Relaxed surfaces of Hf2ZnN (P63/mmc)

Miller indices refer to the conventional cell with roughly a = 3.2 Å, c = 13.9 Å. A slab's termination, or an adsorbate's site, needn't be the most stable one. Unless it was free, the lattice is the bulk crystal's, which may come from another functional.

A (0001) slab with C added as an adsorbate (1 C, 12 Hf, 6 N and 6 Zn atoms), relaxed in RPBE with the first 15 atoms held:
25
Lattice="0 5.6451 0 -4.8888 2.8225 0 0 0 26.8" pbc="T T F"
Zn -1.63 0.941 6.3
Zn -3.259 3.763 6.3
Zn 0 3.763 6.3
Hf -3.259 1.882 8.491
Hf 0 1.882 8.491
Hf -1.63 4.704 8.491
N 0 0 9.768
N -1.63 2.823 9.768
N -3.259 5.645 9.768
Hf -1.63 0.941 11.014
Hf -3.259 3.763 11.014
Hf 0 3.763 11.014
Zn -3.259 1.882 13.286
Zn 0 1.882 13.286
Zn -1.63 4.704 13.286
Hf -1.629 0.941 15.475
Hf -3.259 3.763 15.596
Hf 0 3.763 15.596
N -0.04 0.023 16.808
N -1.63 2.777 16.807
N -3.22 5.668 16.807
Hf -3.164 1.827 18.161
Hf -0.096 1.827 18.162
Hf -1.63 4.815 18.162
C -1.63 0.941 19.325

A (0001) slab with O added as an adsorbate (12 Hf, 6 N, 1 O and 6 Zn atoms), relaxed in RPBE with the first 15 atoms held:
25
Lattice="0 5.6451 0 -4.8888 2.8225 0 0 0 26.8" pbc="T T F"
Zn -1.63 0.941 6.3
Zn -3.259 3.763 6.3
Zn 0 3.763 6.3
Hf -3.259 1.882 8.491
Hf 0 1.882 8.491
Hf -1.63 4.704 8.491
N 0 0 9.768
N -1.63 2.823 9.768
N -3.259 5.645 9.768
Hf -1.63 0.941 11.014
Hf -3.259 3.763 11.014
Hf 0 3.763 11.014
Zn -3.259 1.882 13.286
Zn 0 1.882 13.286
Zn -1.63 4.704 13.286
Hf -1.629 0.941 15.531
Hf -3.259 3.763 15.588
Hf 0 3.763 15.588
N -0.013 0.008 16.83
N -1.63 2.806 16.83
N -3.245 5.653 16.83
Hf -3.198 1.846 18.119
Hf -0.062 1.846 18.121
Hf -1.63 4.776 18.121
O -1.63 0.941 19.213

A (0001) slab with O added as an adsorbate (12 Hf, 6 N, 1 O and 6 Zn atoms), relaxed in RPBE with the first 15 atoms held:
25
Lattice="0 5.6451 0 -4.8888 2.8225 0 0 0 26.8" pbc="T T F"
Zn -1.63 0.941 6.3
Zn -3.259 3.763 6.3
Zn 0 3.763 6.3
Hf -3.259 1.882 8.491
Hf 0 1.882 8.491
Hf -1.63 4.704 8.491
N 0 0 9.768
N -1.63 2.823 9.768
N -3.259 5.645 9.768
Hf -1.63 0.941 11.014
Hf -3.259 3.763 11.014
Hf 0 3.763 11.014
Zn -3.259 1.882 13.286
Zn 0 1.882 13.286
Zn -1.63 4.704 13.286
Hf -1.653 0.954 15.578
Hf 0 3.737 15.578
Hf -3.236 3.776 15.578
N 0 0 16.676
N -1.63 2.822 16.791
N -3.259 5.645 16.791
Hf 0 1.798 18.121
Hf -3.332 1.923 18.121
Hf -1.557 4.746 18.121
O 0 0 19.246

A (10-10) slab (12 Hf, 6 N and 6 Zn atoms), relaxed in RPBE:
24
Lattice="3.2592 0 0 0 14.0726 0 0 0 24.4085" pbc="T T F"
Hf 0 8.241 8.625
Hf 0 12.868 8.625
Zn 1.63 10.554 8.859
N 1.63 0.152 9.291
N 1.63 6.884 9.291
Hf 0 1.251 10.381
Hf 0 5.785 10.381
Zn 0 10.554 10.953
Hf 1.63 8.261 11.223
Hf 1.63 12.848 11.223
Zn 1.63 3.518 11.272
N 0 0 12.204
N 0 7.036 12.204
Zn 1.63 10.554 13.136
Hf 1.63 1.225 13.185
Hf 1.63 5.811 13.185
Zn 0 3.518 13.455
Hf 0 8.288 14.028
Hf 0 12.821 14.028
N 1.63 7.188 15.118
N 1.63 13.921 15.118
Zn 1.63 3.518 15.55
Hf 0 1.205 15.783
Hf 0 5.831 15.783

A (10-10) slab with C added as an adsorbate (1 C, 24 Hf, 12 N and 12 Zn atoms), relaxed in RPBE with the first 32 atoms held:
49
Lattice="6.5184 0 0 0 14.0726 0 0 0 24.4085" pbc="T T F"
Hf 0 8.241 7.375
Hf 3.259 8.241 7.375
Hf 0 12.868 7.375
Hf 3.259 12.868 7.375
Zn 1.63 10.554 7.609
Zn 4.889 10.554 7.609
N 1.63 0.152 8.041
N 4.889 0.152 8.041
N 1.63 6.884 8.041
N 4.889 6.884 8.041
Hf 0 1.251 9.131
Hf 3.259 1.251 9.131
Hf 0 5.785 9.131
Hf 3.259 5.785 9.131
Zn 0 10.554 9.703
Zn 3.259 10.554 9.703
Zn 1.63 3.518 10.022
Zn 4.889 3.518 10.022
Hf 1.63 8.261 9.973
Hf 4.889 8.261 9.973
Hf 1.63 12.848 9.973
Hf 4.889 12.848 9.973
N 0 0 10.954
N 3.259 0 10.954
N 0 7.036 10.954
N 3.259 7.036 10.954
Hf 1.63 1.225 11.935
Hf 4.889 1.225 11.935
Hf 1.63 5.811 11.935
Hf 4.889 5.811 11.935
Zn 1.63 10.554 11.886
Zn 4.889 10.554 11.886
Zn 0 3.518 12.63
Zn 3.259 3.518 12.733
Hf 3.259 8.318 12.736
Hf 3.259 12.791 12.736
Hf 0 8.256 12.813
Hf 0 12.854 12.813
N 1.644 7.185 13.856
N 4.875 7.185 13.856
N 1.644 13.925 13.856
N 4.874 13.925 13.856
Hf 3.259 1.086 14.572
Hf 0 1.382 14.579
Hf 0 5.655 14.579
Hf 3.259 5.951 14.572
C 0 3.519 15.07
Zn 1.975 3.518 15.436
Zn 4.543 3.518 15.436

A (10-10) slab with C added as an adsorbate (1 C, 24 Hf, 12 N and 12 Zn atoms), relaxed in RPBE with the first 32 atoms held:
49
Lattice="6.5184 0 0 0 14.0726 0 0 0 24.4085" pbc="T T F"
Hf 0 8.241 7.375
Hf 3.259 8.241 7.375
Hf 0 12.868 7.375
Hf 3.259 12.868 7.375
Zn 1.63 10.554 7.609
Zn 4.889 10.554 7.609
N 1.63 0.152 8.041
N 4.889 0.152 8.041
N 1.63 6.884 8.041
N 4.889 6.884 8.041
Hf 0 1.251 9.131
Hf 3.259 1.251 9.131
Hf 0 5.785 9.131
Hf 3.259 5.785 9.131
Zn 0 10.554 9.703
Zn 3.259 10.554 9.703
Zn 1.63 3.518 10.022
Zn 4.889 3.518 10.022
Hf 1.63 8.261 9.973
Hf 4.889 8.261 9.973
Hf 1.63 12.848 9.973
Hf 4.889 12.848 9.973
N 0 0 10.954
N 3.259 0 10.954
N 0 7.036 10.954
N 3.259 7.036 10.954
Hf 1.63 1.225 11.935
Hf 4.889 1.225 11.935
Hf 1.63 5.811 11.935
Hf 4.889 5.811 11.935
Zn 1.63 10.554 11.886
Zn 4.889 10.554 11.886
Zn 0.188 3.509 12.593
Zn 3.071 3.509 12.592
Hf 3.265 8.278 12.78
Hf 6.513 8.278 12.78
Hf 3.27 12.82 12.765
Hf 6.507 12.82 12.765
N 1.63 13.912 13.776
N 1.63 7.163 13.856
N 4.889 7.171 13.887
N 4.889 13.902 13.856
Zn 4.889 3.547 14.377
Hf 0.019 5.838 14.575
Hf 3.241 5.838 14.575
Hf 0.102 1.203 14.666
Hf 3.157 1.203 14.666
C 1.629 1.892 15.92
Zn 1.632 3.827 15.903

A (10-10) slab with O added as an adsorbate (24 Hf, 12 N, 1 O and 12 Zn atoms), relaxed in RPBE with the first 32 atoms held:
49
Lattice="6.5184 0 0 0 14.0726 0 0 0 24.4085" pbc="T T F"
Hf 0 8.241 7.375
Hf 3.259 8.241 7.375
Hf 0 12.868 7.375
Hf 3.259 12.868 7.375
Zn 1.63 10.554 7.609
Zn 4.889 10.554 7.609
N 1.63 0.152 8.041
N 4.889 0.152 8.041
N 1.63 6.884 8.041
N 4.889 6.884 8.041
Hf 0 1.251 9.131
Hf 3.259 1.251 9.131
Hf 0 5.785 9.131
Hf 3.259 5.785 9.131
Zn 0 10.554 9.703
Zn 3.259 10.554 9.703
Zn 1.63 3.518 10.022
Zn 4.889 3.518 10.022
Hf 1.63 8.261 9.973
Hf 4.889 8.261 9.973
Hf 1.63 12.848 9.973
Hf 4.889 12.848 9.973
N 0 0 10.954
N 3.259 0 10.954
N 0 7.036 10.954
N 3.259 7.036 10.954
Hf 1.63 1.225 11.935
Hf 4.889 1.225 11.935
Hf 1.63 5.811 11.935
Hf 4.889 5.811 11.935
Zn 1.63 10.554 11.886
Zn 4.889 10.554 11.886
Zn 0.193 3.509 12.699
Zn 3.066 3.509 12.699
Hf 3.264 8.29 12.776
Hf 6.514 8.29 12.776
Hf 3.273 12.823 12.77
Hf 6.505 12.823 12.77
N 1.63 13.906 13.778
N 1.63 7.167 13.853
N 4.889 7.189 13.887
N 4.889 13.923 13.886
Zn 4.889 3.51 14.537
Hf 0.078 1.193 14.623
Hf 3.182 1.193 14.623
Hf 0.009 5.863 14.555
Hf 3.25 5.863 14.555
Zn 1.63 3.782 15.643
O 1.63 1.718 15.9

A (10-10) slab with O added as an adsorbate (24 Hf, 12 N, 1 O and 12 Zn atoms), relaxed in RPBE with the first 32 atoms held:
49
Lattice="6.5184 0 0 0 14.0726 0 0 0 24.4085" pbc="T T F"
Hf 0 8.241 7.375
Hf 3.259 8.241 7.375
Hf 0 12.868 7.375
Hf 3.259 12.868 7.375
Zn 1.63 10.554 7.609
Zn 4.889 10.554 7.609
N 1.63 0.152 8.041
N 4.889 0.152 8.041
N 1.63 6.884 8.041
N 4.889 6.884 8.041
Hf 0 1.251 9.131
Hf 3.259 1.251 9.131
Hf 0 5.785 9.131
Hf 3.259 5.785 9.131
Zn 0 10.554 9.703
Zn 3.259 10.554 9.703
Zn 1.63 3.518 10.022
Zn 4.889 3.518 10.022
Hf 1.63 8.261 9.973
Hf 4.889 8.261 9.973
Hf 1.63 12.848 9.973
Hf 4.889 12.848 9.973
N 0 0 10.954
N 3.259 0 10.954
N 0 7.036 10.954
N 3.259 7.036 10.954
Hf 1.63 1.225 11.935
Hf 4.889 1.225 11.935
Hf 1.63 5.811 11.935
Hf 4.889 5.811 11.935
Zn 1.63 10.554 11.886
Zn 4.889 10.554 11.886
Zn 3.303 3.507 12.183
Zn 6.475 3.507 12.18
Hf 0 8.292 12.779
Hf 3.26 8.292 12.78
Hf 3.276 12.814 12.757
Hf 6.501 12.813 12.756
N 1.63 13.86 13.715
N 1.629 7.19 13.863
N 4.889 7.187 13.867
N 4.889 13.891 13.868
Zn 1.628 3.538 14.137
Zn 4.891 3.446 14.359
Hf 0.001 5.837 14.53
Hf 3.258 5.836 14.53
Hf 0.13 1.111 14.718
Hf 3.133 1.112 14.719
O 1.631 1.102 16.057
